Relaxed surfaces of Ni3Ga2As (Pmn21)

Miller indices refer to the conventional cell with roughly a = 10.1 Å, b = 5.4 Å, c = 5.9 Å. A slab's termination, or an adsorbate's site, needn't be the most stable one. Unless it was free, the lattice is the bulk crystal's, which may come from another functional.

A (301) slab (16 As, 32 Ga and 48 Ni atoms), relaxed in r2SCAN with the first 36 atoms held:
96
Lattice="5.4359 0 0 0 20.3045 0 0 0 24.6346" pbc="T T F"
Ni 4.075 4.541 10.553
Ni 1.361 14.693 10.553
Ni 1.405 1.17 10.7
Ni 4.03 11.322 10.7
Ni 1.361 7.806 10.765
Ni 4.075 17.958 10.765
Ni 1.446 5.121 10.942
Ni 3.989 15.273 10.942
Ni 3.987 1.794 11.05
Ni 1.448 11.946 11.05
Ni 3.989 8.44 11.057
Ni 1.446 18.592 11.057
Ga 0.309 9.904 11.685
Ga 5.127 20.057 11.685
Ga 0.229 3.254 11.869
Ga 5.127 6.42 11.864
Ga 5.207 13.407 11.869
Ga 0.309 16.572 11.864
As 2.354 1.543 12.801
Ga 3.071 4.853 12.766
As 2.354 8.305 12.81
As 3.082 11.695 12.801
Ga 2.364 15.005 12.766
As 3.082 18.458 12.81
Ni 4.075 9.689 13.441
Ni 1.361 19.841 13.441
Ni 1.405 6.318 13.588
Ni 4.03 16.471 13.588
Ni 4.075 2.802 13.653
Ni 1.361 12.954 13.653
Ni 3.989 0.117 13.829
Ni 1.446 10.269 13.829
Ni 1.446 3.436 13.945
Ni 3.987 6.942 13.938
Ni 3.989 13.588 13.945
Ni 1.448 17.095 13.938
As 3.178 1.289 7.01
As 3.141 8.027 7.025
As 2.258 11.441 7.01
As 2.295 18.179 7.025
Ga 2.395 4.673 7.261
Ga 3.041 14.826 7.261
Ni 1.435 9.39 7.791
Ni 4.001 19.543 7.791
Ni 1.451 2.536 7.972
Ni 4.07 6.141 7.977
Ni 3.915 10.062 8.026
Ni 3.985 12.688 7.972
Ni 1.366 16.294 7.977
Ni 1.521 20.214 8.026
Ni 3.967 3.171 8.218
Ni 1.508 6.754 8.241
Ni 1.469 13.323 8.218
Ni 3.928 16.906 8.241
Ga 0.294 4.635 8.73
Ga 5.142 14.787 8.73
Ga 5.14 1.172 8.871
Ga 5.163 8.2 8.906
Ga 0.296 11.324 8.871
Ga 0.273 18.352 8.906
Ga 2.381 9.862 9.889
Ga 3.055 20.014 9.889
As 2.364 3.148 9.962
As 3.08 6.548 9.979
As 3.072 13.3 9.962
As 2.356 16.7 9.979
Ga 5.139 4.897 14.514
Ga 0.297 15.049 14.514
Ga 0.318 1.406 14.623
Ga 5.118 11.558 14.623
Ga 0.233 8.374 14.653
Ga 5.203 18.526 14.653
Ga 3.012 10.043 15.726
Ga 2.424 20.195 15.726
As 3.042 3.312 15.777
As 2.4 6.721 15.786
As 2.394 13.464 15.777
As 3.036 16.873 15.786
Ni 1.322 4.715 16.35
Ni 4.114 14.867 16.35
Ni 4.123 1.349 16.406
Ni 1.313 11.501 16.406
Ni 4.113 8.027 16.5
Ni 1.323 18.179 16.5
Ni 1.402 1.972 16.624
Ni 4.03 5.306 16.597
Ni 4.034 12.124 16.624
Ni 1.406 15.459 16.597
Ni 1.385 8.647 16.687
Ni 4.051 18.799 16.687
Ga 5.091 10.077 17.216
Ga 0.345 20.229 17.216
Ga 5.137 3.336 17.328
Ga 0.299 13.488 17.328
Ga 0.308 6.645 17.379
Ga 5.128 16.797 17.379

A (301) slab (16 As, 32 Ga and 48 Ni atoms), relaxed in r2SCAN with the first 40 atoms held:
96
Lattice="5.4359 0 0 0 20.3045 0 0 0 25.5312" pbc="T T F"
Ni 1.405 6.318 10.7
Ni 4.03 16.471 10.7
Ni 4.075 2.802 10.765
Ni 1.361 12.954 10.765
Ni 3.989 0.117 10.942
Ni 1.446 10.269 10.942
Ni 3.987 6.942 11.05
Ni 1.448 17.095 11.05
Ni 1.446 3.436 11.057
Ni 3.989 13.588 11.057
Ga 5.127 4.9 11.685
Ga 0.309 15.053 11.685
Ga 0.309 1.416 11.864
Ga 0.229 8.403 11.869
Ga 5.127 11.568 11.864
Ga 5.207 18.555 11.869
As 3.082 3.302 12.81
As 2.354 6.691 12.801
Ga 3.071 10.001 12.766
As 2.354 13.454 12.81
As 3.082 16.843 12.801
Ga 2.364 20.154 12.766
Ni 1.361 4.685 13.441
Ni 4.075 14.838 13.441
Ni 4.03 1.314 13.588
Ni 1.405 11.467 13.588
Ni 4.075 7.95 13.653
Ni 1.361 18.103 13.653
Ni 3.989 5.265 13.829
Ni 1.446 15.418 13.829
Ni 1.448 1.939 13.938
Ni 1.446 8.585 13.945
Ni 3.987 12.091 13.938
Ni 3.989 18.737 13.945
Ga 5.127 10.049 14.573
Ga 0.309 20.201 14.573
Ga 5.207 3.399 14.757
Ga 0.309 6.565 14.752
Ga 0.229 13.551 14.757
Ga 5.127 16.717 14.752
As 2.281 3.004 7.02
As 2.234 16.581 6.995
As 3.167 6.508 7.067
As 3.114 13.051 7.056
Ga 3.018 19.962 7.257
Ni 3.988 4.406 7.768
Ni 1.436 14.521 7.761
Ni 1.353 1.128 7.986
Ni 1.527 5.038 7.999
Ni 3.884 15.167 7.998
Ni 3.96 17.82 7.971
Ni 1.422 7.623 8.05
Ni 4.13 11.27 8.1
Ni 3.917 1.749 8.237
Ni 1.455 18.457 8.224
Ni 4.036 8.285 8.306
Ni 1.522 11.951 8.379
Ga 0.459 9.759 8.638
Ga 5.123 19.922 8.711
Ga 0.274 16.451 8.843
Ga 0.26 3.195 8.895
Ga 5.142 6.268 8.898
Ga 5.158 13.375 8.926
Ga 3.046 4.85 9.889
As 2.399 8.34 9.932
Ga 2.373 15.005 9.876
As 2.354 1.543 9.978
As 3.091 11.666 10.027
As 3.062 18.452 9.964
Ni 4.167 9.697 10.511
Ni 1.33 19.846 10.537
As 2.371 11.83 15.648
Ga 2.426 5.027 15.749
Ga 3.016 15.13 15.748
As 3.037 1.689 15.798
As 3.041 8.431 15.803
As 2.403 18.558 15.801
Ni 1.341 9.853 16.396
Ni 4.111 19.975 16.388
Ni 4.11 6.483 16.505
Ni 1.331 16.59 16.494
Ni 1.423 0.261 16.644
Ni 1.34 2.999 16.554
Ni 4.082 13.104 16.635
Ni 1.406 7.109 16.724
Ni 3.994 10.469 16.72
Ni 4.017 17.204 16.725
Ni 4.032 3.619 16.759
Ni 1.435 13.71 16.804
Ga 0.348 5.045 17.29
Ga 5.107 15.15 17.316
Ga 5.132 1.607 17.401
Ga 5.134 8.498 17.404
Ga 0.299 18.596 17.367
Ga 0.301 11.723 17.633
Ga 2.725 11.927 18.313

A (001) slab (8 As, 16 Ga and 24 Ni atoms), relaxed in r2SCAN with the first 19 atoms held:
48
Lattice="5.4359 0 0 0 9.9332 0 0 0 24.9417" pbc="T T F"
Ga 0.229 4.967 10.134
Ni 4.075 3.189 10.613
Ni 4.075 6.744 10.613
Ni 4.03 0 10.696
Ni 1.446 3.245 11.309
Ni 1.446 6.689 11.309
Ni 1.448 0 11.412
As 3.082 1.65 12.049
Ga 3.071 4.967 11.967
As 3.082 8.283 12.049
Ga 5.127 3.413 12.893
Ga 5.127 6.52 12.893
Ga 5.207 0 13.086
Ni 1.361 1.777 13.564
Ni 1.405 4.967 13.647
Ni 1.361 8.156 13.564
Ni 3.989 1.722 14.26
Ni 3.989 8.211 14.26
Ni 3.987 4.967 14.363
Ga 5.075 3.465 7.243
Ga 5.075 6.469 7.243
Ga 5.169 0 7.453
Ni 1.194 1.792 7.774
Ni 1.194 8.141 7.774
Ni 1.344 4.967 7.883
Ni 3.993 1.76 8.38
Ni 3.993 8.173 8.38
Ni 3.886 4.967 8.603
Ga 2.404 0 8.875
As 2.357 3.263 9.046
As 2.357 6.67 9.046
Ga 0.291 1.549 10.024
Ga 0.291 8.384 10.024
Ga 2.406 0 14.919
As 2.378 3.308 14.962
As 2.378 6.625 14.962
Ga 0.281 1.483 15.824
Ga 0.281 8.451 15.824
Ga 0.101 4.967 16.383
Ni 4.042 3.034 16.559
Ni 4.042 6.899 16.559
Ni 3.994 0 16.686
Ni 1.48 3.069 17.09
Ni 1.48 6.865 17.09
Ni 1.537 0 17.224
Ga 2.919 4.967 17.466
As 3.006 1.61 18.086
As 3.006 8.323 18.086

A (011) slab (12 As, 24 Ga and 36 Ni atoms), relaxed in r2SCAN with the first 30 atoms held:
72
Lattice="8.0246 0 0 0 9.9332 0 0 0 25.1627" pbc="T T F"
Ga 0.761 1.553 10.104
Ga 0.761 8.38 10.104
Ga 0.957 4.967 10.175
Ga 6.712 0 10.989
As 6.779 3.317 11.036
As 6.779 6.617 11.036
Ga 3.35 3.413 11.649
Ga 3.35 6.52 11.649
Ni 5.127 1.722 11.738
Ni 5.127 8.211 11.738
Ga 3.438 0 11.838
Ni 5.204 4.967 11.806
Ni 1.07 0 11.938
Ni 0.996 3.245 11.867
Ni 0.996 6.689 11.867
Ni 2.713 1.777 13.332
Ni 6.728 3.189 13.328
Ni 6.728 6.744 13.328
Ni 2.713 8.156 13.332
Ni 6.819 0 13.352
Ni 2.744 4.967 13.421
Ga 0.38 4.967 13.508
As 0.432 1.65 13.571
As 0.432 8.283 13.571
Ga 5.103 1.553 14.102
Ga 5.103 8.38 14.102
Ga 5.299 4.967 14.174
Ga 3.03 0 14.987
As 3.097 3.317 15.035
As 3.097 6.617 15.035
As 2.51 3.391 7.044
As 2.51 6.542 7.044
Ga 1.849 0 7.22
Ga 6.996 3.556 7.598
Ga 6.996 6.377 7.598
Ni 0.755 2.031 7.774
Ni 0.945 4.967 7.789
Ni 0.755 7.903 7.774
Ga 7.283 0 7.91
Ni 4.643 3.426 8.003
Ni 4.643 6.508 8.003
Ni 4.909 0 8.297
Ni 6.446 1.839 9.236
Ni 6.446 8.094 9.236
Ni 2.36 3.201 9.381
Ni 6.359 4.967 9.445
Ni 2.36 6.732 9.381
Ni 2.572 0 9.484
As 4.145 1.727 9.526
As 4.145 8.206 9.526
Ga 3.991 4.967 9.621
Ga 7.673 3.393 15.643
Ga 7.673 6.54 15.643
Ni 1.43 1.728 15.709
Ni 1.523 4.967 15.732
Ni 1.43 8.205 15.709
Ga 7.721 0 15.8
Ni 5.305 3.19 15.911
Ni 5.305 6.744 15.911
Ni 5.345 0 15.984
Ni 7.034 1.77 17.214
Ni 6.943 4.967 17.194
Ni 7.034 8.164 17.214
Ni 3.119 0 17.34
Ni 2.976 3.07 17.3
Ni 2.976 6.863 17.3
Ga 4.525 4.967 17.428
As 4.8 1.655 17.675
As 4.8 8.278 17.675
Ga 1.191 1.396 18.043
Ga 1.272 4.967 18.035
Ga 1.191 8.538 18.043

A (100) slab (8 As, 16 Ga and 24 Ni atoms), relaxed in r2SCAN:
48
Lattice="5.4359 0 0 0 5.903 0 0 0 32.4342" pbc="T T F"
As 3.025 2.523 6.98
Ni 1.346 4.033 7.248
Ni 3.949 4.623 7.214
Ga 0.31 0.251 7.356
Ni 4.045 1.249 8.683
Ni 1.462 1.868 8.726
Ga 5.148 3.463 8.829
Ga 2.421 5.445 8.78
Ga 0.299 0.449 10.324
As 3.064 2.532 10.391
Ni 1.352 4.07 10.523
Ni 3.999 4.753 10.552
Ni 4.062 1.112 11.952
Ni 1.45 1.804 12.007
As 2.334 5.494 12.085
Ga 5.142 3.377 12.197
Ga 0.222 0.634 13.73
Ga 3.072 2.466 13.729
Ni 3.981 4.86 13.714
Ni 1.407 4.147 13.757
Ga 5.116 3.4 15.289
Ni 1.443 1.817 15.449
As 2.363 5.51 15.388
Ni 4.081 1.121 15.516
Ni 1.355 4.072 16.918
As 3.073 2.558 17.046
Ni 3.993 4.769 16.985
Ga 0.32 0.449 17.145
Ni 4.028 1.195 18.677
Ni 1.455 1.908 18.721
Ga 5.214 3.586 18.705
Ga 2.364 5.417 18.705
Ga 0.294 0.426 20.237
As 3.102 2.543 20.349
Ni 3.986 4.756 20.428
Ni 1.374 4.063 20.482
Ni 4.084 1.119 21.911
Ni 1.437 1.802 21.882
As 2.372 5.483 22.043
Ga 5.137 3.401 22.11
Ga 0.288 0.512 23.605
Ga 3.014 2.493 23.654
Ni 3.974 4.82 23.708
Ni 1.391 4.2 23.752
Ga 5.126 3.202 25.079
Ni 4.09 1.082 25.186
Ni 1.487 1.671 25.22
As 2.411 5.474 25.454

A (211) slab (16 As, 32 Ga and 48 Ni atoms), relaxed in r2SCAN with the first 37 atoms held:
96
Lattice="8.0246 0 0 -0.66 12.7525 0 0 0 26.5099" pbc="T T F"
Ga 2.69 11.525 10.956
Ni 0.784 5.224 11.131
Ni 0.336 11.52 11.232
Ni 2.477 2.871 11.309
Ga -0.28 9.149 11.43
Ni 2.084 9.204 11.362
As 2.437 6.907 11.585
Ga 4.639 8.732 11.949
Ni 5.127 0.034 12.086
Ga 7.033 6.598 12.123
Ni 4.678 6.33 12.187
Ni 6.395 4.268 12.407
Ni 6.068 10.646 12.405
As 4.115 4.019 12.514
Ga 6.712 1.845 12.583
Ga 0.761 3.61 12.867
Ga 3.438 1.313 13.244
Ni 0.861 7.709 13.219
Ni 1.07 1.25 13.322
Ni 2.386 5.37 13.291
Ni 2.053 11.744 13.293
As -0.228 11.693 13.559
As 2.437 9.477 13.654
Ga 4.443 11.435 14.034
Ga 7.033 9.018 14.071
Ni 5.127 2.717 14.246
Ni 4.678 9.012 14.346
Ni 6.819 0.363 14.424
Ga 4.062 6.642 14.545
Ni 6.426 6.696 14.477
As 6.779 4.399 14.699
Ga 0.957 6.224 15.064
Ga 3.35 4.09 15.237
Ni 0.784 10.279 15.201
Ni 0.996 3.822 15.301
Ni 2.713 1.76 15.522
Ni 2.386 8.139 15.52
As 7.462 3.714 6.888
As 2.244 1.343 7.064
Ni 2.611 3.54 7.263
Ga 3.224 5.904 7.331
Ni 0.488 0.075 7.455
Ga 4.89 3.673 7.635
Ga 6.599 1.324 7.701
Ni 0.875 5.106 7.89
Ni 4.283 1.473 8.137
Ni 6.342 5.301 8.333
Ni 4.346 7.806 8.281
As 6.121 9.32 8.263
Ni 5.92 11.656 8.302
Ga 3.553 11.803 8.379
Ni 0.639 2.433 8.674
Ga 0.406 11.073 8.804
Ga 2.547 9.207 8.898
Ni 2.317 0.328 9.229
Ni 0.256 8.805 9.165
Ni 2.137 6.849 9.302
As -0.142 6.572 9.381
Ga 2.376 4.243 9.49
Ga 4.54 6.048 9.807
Ni 4.522 10.132 9.936
Ga 7.178 3.751 10.095
Ni 6.324 1.495 10.157
Ni 4.751 3.674 10.201
Ni 6.082 7.875 10.162
As 4.031 1.403 10.457
As 6.103 11.962 10.541
Ga 0.722 1.219 10.816
As 0.39 1.584 15.609
Ga 2.362 12.099 15.754
Ga 5.099 1.108 15.956
Ga 7.079 11.585 16.249
Ni 5.156 5.254 16.302
Ni 6.469 9.248 16.353
Ni 4.743 11.448 16.435
Ni 6.751 3.008 16.555
As 4.162 9.127 16.695
As 6.934 6.965 16.752
Ga 0.804 8.852 17.21
Ni 1.315 0.294 17.312
Ni 1.047 6.366 17.368
Ga 3.364 6.487 17.376
Ni 2.747 4.193 17.487
Ni 2.573 10.546 17.532
Ga 0.501 4.085 17.851
As 2.975 1.929 17.963
Ga 4.988 3.598 18.076
Ni 5.3 7.681 18.095
Ni 6.606 5.31 18.244
Ni 5.216 1.125 18.285
Ga 7.531 1.576 18.326
Ni 6.467 12.06 18.509
Ga 0.576 11.051 18.705
Ga 6.329 9.68 18.842
As 4.295 11.608 18.854
Ni 2.355 12.626 18.919
